Relaxed crystal structures

Ir2NbAl (Fm-3m), relaxed in PBEsol:
{"group": "Fm-3m", "cell": {"a": 6.22}, "sites": [["Ir", "8c", 0.25, 0.25, 0.25], ["Nb", "4a", 0, 0, 0], ["Al", "4b", 0.5, 0.5, 0.5]]}

Nb2ReB2 (P4/mbm), relaxed in r2SCAN:
{"group": "P4/mbm", "cell": {"a": 6.029, "c": 3.3}, "sites": [["Nb", "4g", 0.1755, 0.6755, 0], ["Re", "2b", 0, 0, 0.5], ["B", "4h", 0.388, 0.888, 0.5]]}

NbTcBe4 (P63mc), relaxed in r2SCAN:
{"group": "P6_3mc", "cell": {"a": 4.453, "c": 7.361}, "sites": [["Nb", "2b", "1/3", "2/3", 0.063], ["Tc", "2b", "1/3", "2/3", 0.4347], ["Be", "2a", 0, 0, -0.0001], ["Be", "6c", 0.8313, 0.1687, 0.2514]]}
